Relaxed structures from a DFT study of the gas-phase abstraction Ti(N(CH3)2)4 + OH → Ti(CH3NCH2)(N(CH3)2)3 + H2O

They can include metastable forms and fragments. Learned potentials proposed many of the starting structures.

The reactants' complex (8 C, 25 H, 4 N, 1 O and 1 Ti atoms, doublet), relaxed in ωB97X-D3(BJ):
39
pbc="F F F"
Ti -0.489 0.274 0.129
C -1.847 0.086 2.68
H -1.36 1.074 2.687
H -2.941 0.246 2.776
H -1.518 -0.456 3.589
N -1.51 -0.641 1.471
C -2.106 -1.957 1.449
H -3.213 -1.911 1.508
H -1.836 -2.481 0.521
H -1.765 -2.573 2.306
C 0.794 -2.249 -0.788
H 1.542 -2.273 -1.607
H 0.352 -3.263 -0.72
H 1.333 -2.053 0.152
N -0.213 -1.24 -1.009
C -0.976 -1.433 -2.219
H -1.503 -2.408 -2.221
H -1.734 -0.642 -2.324
H -0.332 -1.411 -3.124
C 2.011 0.84 -1.87
H 2.43 0.371 -0.97
H 2.035 0.111 -2.703
H 2.639 1.699 -2.17
N 0.66 1.263 -1.618
C 0.039 1.918 -2.735
H 0.666 2.755 -3.096
H -0.953 2.283 -2.44
H -0.065 1.209 -3.58
C 1.531 -0.012 2.303
H 2.622 -0.171 2.181
H 1.043 -0.998 2.327
H 1.381 0.461 3.295
N 0.986 0.795 1.234
C 1.537 2.133 1.217
H 2.625 2.132 0.996
H 1.038 2.748 0.454
H 1.406 2.64 2.194
O -1.727 1.587 -0.36
H -2.581 1.548 0.082
